Relaxed surfaces of Sr4Si5Zn3 (P63/mmc)

Miller indices refer to the conventional cell with roughly a = 8.5 Å, c = 9.2 Å. A slab's termination, or an adsorbate's site, needn't be the most stable one. Unless it was free, the lattice is the bulk crystal's, which may come from another functional.

A (10-11) slab (20 Si, 16 Sr and 12 Zn atoms), relaxed in r2SCAN with the first 24 atoms held:
48
Lattice="8.3655 0 0 4.1828 11.7956 0 0 0 24.9581" pbc="T T F"
Zn 2.059 0.307 10.603
Zn 6.306 0.307 10.603
Si 4.183 6.21 10.596
Si 8.366 6.216 10.588
Sr 4.183 2.896 11.064
Sr 8.366 2.896 11.064
Sr 6.274 8.794 11.064
Sr 10.457 8.794 11.064
Zn 2.059 5.486 11.526
Zn 6.306 5.486 11.526
Si 4.183 11.372 11.541
Si 8.366 11.378 11.533
Si 2.1 3.994 13.443
Si 6.265 3.994 13.443
Zn 4.183 9.912 13.417
Si 8.366 9.889 13.447
Sr 2.091 0.671 13.923
Sr 6.274 0.671 13.923
Sr 4.183 6.569 13.923
Sr 8.366 6.569 13.923
Zn 4.183 3.227 14.429
Si 8.366 3.25 14.399
Si 6.265 9.144 14.403
Si 10.466 9.144 14.403
Si 8.366 2.735 7.83
Si 6.214 8.606 7.85
Si 10.517 8.606 7.85
Zn 4.183 2.662 7.94
Sr 8.366 10.99 8.084
Sr 4.183 11.069 8.06
Sr 2.041 5.247 8.18
Sr 6.324 5.247 8.18
Si 2.023 1.81 8.653
Si 6.342 1.81 8.653
Si 4.183 7.761 8.715
Zn 8.366 7.777 8.701
Si 8.366 1.829 16.332
Zn 6.295 7.547 16.312
Zn 10.436 7.547 16.312
Si 4.183 1.757 16.417
Sr 4.183 10.042 16.834
Sr 8.366 10.088 16.762
Zn 2.079 0.898 16.979
Zn 6.287 0.898 16.979
Sr 2.069 4.351 16.96
Sr 6.296 4.351 16.96
Si 4.183 6.729 17.073
Si 8.366 6.719 17.133

A (0001) slab (20 Si, 16 Sr and 12 Zn atoms), relaxed in r2SCAN with the first 28 atoms held:
48
Lattice="8.3655 0 0 -4.1828 7.2448 0 0 0 34.0172" pbc="T T F"
Sr 0 0 12.354
Sr 4.183 0 12.354
Sr -2.091 3.622 12.354
Sr 2.091 3.622 12.354
Zn 2.124 1.226 14.681
Zn 6.242 1.226 14.681
Si 0 2.405 14.681
Si 4.183 2.415 14.681
Si 0 4.83 14.681
Zn 4.183 4.793 14.681
Si -2.1 6.042 14.681
Si 2.1 6.042 14.681
Sr 0 0 17.009
Sr 4.183 0 17.009
Sr -2.091 3.622 17.009
Sr 2.091 3.622 17.009
Si 2.083 1.202 19.336
Si 6.283 1.202 19.336
Si 4.183 2.415 19.336
Zn 0 2.452 19.336
Si 0 4.83 19.336
Si 4.183 4.84 19.336
Zn -2.059 6.019 19.336
Zn 2.059 6.019 19.336
Sr 0 0 21.663
Sr 4.183 0 21.663
Sr -2.091 3.622 21.663
Sr 2.091 3.622 21.663
Sr 4.11 0.077 7.977
Sr 6.171 3.647 7.977
Zn 0.037 2.439 9.933
Si 0.005 4.827 9.88
Zn 2.089 5.993 9.933
Si 6.263 1.214 9.974
Zn -2.107 6.046 10.032
Si 2.092 1.218 10.12
Si 4.174 4.824 10.12
Si 4.151 2.433 10.172
Si 4.173 2.421 23.78
Si -0.012 4.837 23.947
Zn 2.161 1.187 23.963
Zn 4.235 4.78 23.963
Si -2.079 6.03 23.993
Zn 6.192 1.255 24.101
Si -0.008 2.443 24.105
Si 2.063 6.03 24.105
Sr 2.191 3.565 26.06
Sr -4.142 7.221 26.093

A (11-22) slab (40 Si, 32 Sr and 24 Zn atoms), relaxed in r2SCAN:
96
Lattice="12.5153 0 0 0 14.4895 0 0 0 27.892" pbc="T T F"
Sr 0.787 0.05 7.704
Sr 6.977 14.409 7.735
Si 10.285 1.168 7.778
Si 3.894 13.133 7.815
Zn 3.889 1 8.033
Zn 9.978 13.4 8.069
Si 2.42 2.472 9.104
Sr 11.778 3.721 9.097
Sr 5.565 10.776 9.195
Zn 8.756 2.42 9.268
Sr 5.66 3.619 9.272
Si 8.878 4.811 9.346
Sr 11.812 10.79 9.328
Si 8.625 11.941 9.338
Si 2.406 12.074 9.32
Si 8.76 9.61 9.437
Si 2.533 9.738 9.399
Zn 2.456 4.76 9.535
Zn 7.357 5.993 10.744
Sr 10.406 7.217 10.694
Sr 4.141 7.309 10.738
Si 7.235 1.208 10.793
Zn 1.038 1.3 10.75
Si 1.014 13.319 10.835
Zn 7.229 13.279 10.848
Sr 10.434 0.055 10.908
Si 1.002 6.085 10.859
Zn 1.044 8.508 10.861
Si 7.265 8.458 10.856
Sr 4.168 14.485 10.909
Si 5.843 4.84 12.338
Si 12.057 9.676 12.344
Si 5.895 2.412 12.404
Si 12.168 2.462 12.385
Sr 2.768 3.635 12.41
Sr 9.001 3.615 12.392
Si 12.104 4.867 12.36
Zn 5.845 9.68 12.389
Si 5.889 12.064 12.41
Zn 12.105 12.065 12.384
Sr 2.73 10.893 12.451
Sr 8.959 10.9 12.453
Si 4.461 1.208 13.943
Zn 4.424 6.025 13.936
Si 10.719 6.052 13.937
Sr 7.586 7.245 13.908
Sr 1.334 7.269 13.938
Si 4.46 8.452 13.949
Zn 10.693 8.489 13.891
Sr 1.336 0 13.984
Sr 7.587 0.025 13.954
Zn 10.744 1.245 14.001
Zn 4.497 13.27 13.956
Si 10.718 13.297 13.955
Sr 6.192 3.648 15.441
Sr 12.478 3.655 15.439
Zn 3.077 2.435 15.503
Si 9.379 2.431 15.548
Si 3.032 4.819 15.482
Zn 9.332 4.82 15.508
Si 3.026 9.657 15.488
Si 9.268 9.707 15.507
Sr 6.153 10.88 15.482
Sr 12.435 10.86 15.5
Si 9.333 12.112 15.532
Si 3.079 12.085 15.554
Si 1.656 1.213 17.036
Zn 7.877 1.263 17.031
Zn 1.692 6.035 17.044
Sr 4.754 7.24 16.983
Sr 11.002 7.299 16.984
Si 7.919 13.33 17.033
Si 7.907 6.074 17.057
Si 1.686 8.453 17.099
Zn 7.883 8.545 17.142
Zn 1.564 13.238 17.148
Sr 4.78 0.064 17.154
Sr 11.03 14.462 17.198
Zn 6.466 12.005 18.357
Si 0.161 2.365 18.455
Si 6.388 2.493 18.493
Si 0.043 12.056 18.547
Sr 9.624 3.546 18.564
Si 0.296 4.696 18.554
Si 6.515 4.83 18.572
Zn 0.165 9.665 18.625
Sr 3.261 10.864 18.62
Sr 3.356 3.532 18.697
Si 6.501 9.717 18.788
Sr 9.659 10.966 18.795
Zn 11.459 6.155 19.823
Zn 5.032 8.245 19.859
Si 5.027 5.888 20.077
Si 11.152 8.413 20.114
Sr 1.944 7.164 20.157
Sr 8.134 7.295 20.188

A (10-12) slab (30 Si, 24 Sr and 18 Zn atoms), relaxed in r2SCAN with the first 24 atoms held:
72
Lattice="8.3655 0 0 0 17.222 0 0 0 26.4976" pbc="T T F"
Zn 2.124 2.742 11.629
Zn 6.242 2.742 11.629
Si 2.1 11.373 11.616
Si 6.265 11.373 11.616
Si 4.183 1.742 12.271
Si 0 1.75 12.266
Zn 4.183 10.322 12.291
Si 0 10.353 12.271
Sr 0 5.031 12.924
Sr 4.183 5.031 12.924
Sr 0 13.642 12.924
Sr 4.183 13.642 12.924
Si 0 8.312 13.582
Si 4.183 8.321 13.576
Si 0 16.932 13.576
Zn 4.183 16.963 13.556
Zn 2.124 7.321 14.219
Zn 6.242 7.321 14.219
Si 2.1 15.912 14.232
Si 6.265 15.912 14.232
Sr 2.091 1.984 14.882
Sr 6.274 1.984 14.882
Sr 2.091 10.595 14.882
Sr 6.274 10.595 14.882
Zn 2.048 7.79 7.664
Zn 6.317 7.79 7.664
Si 2.171 0.375 8.005
Si 6.195 0.375 8.005
Zn 0 16.461 8.433
Si 4.183 16.469 8.417
Si 4.183 7.741 8.466
Si 0 8.222 8.508
Sr 0 2.498 8.811
Sr 4.183 2.571 8.878
Sr 4.183 11.17 9.134
Sr 0 11.317 9.152
Zn 0 5.941 9.529
Si 4.183 5.753 9.723
Si 4.183 14.405 9.653
Si 0 14.466 9.788
Si 2.072 4.812 10.298
Si 6.293 4.812 10.298
Zn 2.077 13.461 10.27
Zn 6.288 13.461 10.27
Sr 2.086 8.11 11.012
Sr 6.279 8.11 11.012
Sr 2.076 16.668 11.002
Sr 6.289 16.668 11.002
Si 2.074 5.242 15.465
Si 6.292 5.242 15.465
Zn 2.054 13.889 15.561
Zn 6.312 13.889 15.561
Si 4.183 12.872 16.193
Si 4.183 4.402 16.338
Si 0 12.944 16.347
Zn 0 4.315 16.393
Sr 4.183 7.569 16.803
Sr 0 16.193 16.842
Sr 0 7.584 16.897
Sr 4.183 16.154 16.871
Si 4.183 2.221 17.438
Si 4.183 10.763 17.435
Zn 0 10.764 17.504
Si 0 2.261 17.808
Zn 2.095 1.122 17.932
Zn 6.271 1.122 17.932
Si 2.135 9.677 17.981
Si 6.23 9.677 17.981
Sr 2.141 4.314 18.687
Sr 6.224 4.314 18.687
Sr 2.116 12.809 18.677
Sr 6.249 12.809 18.677
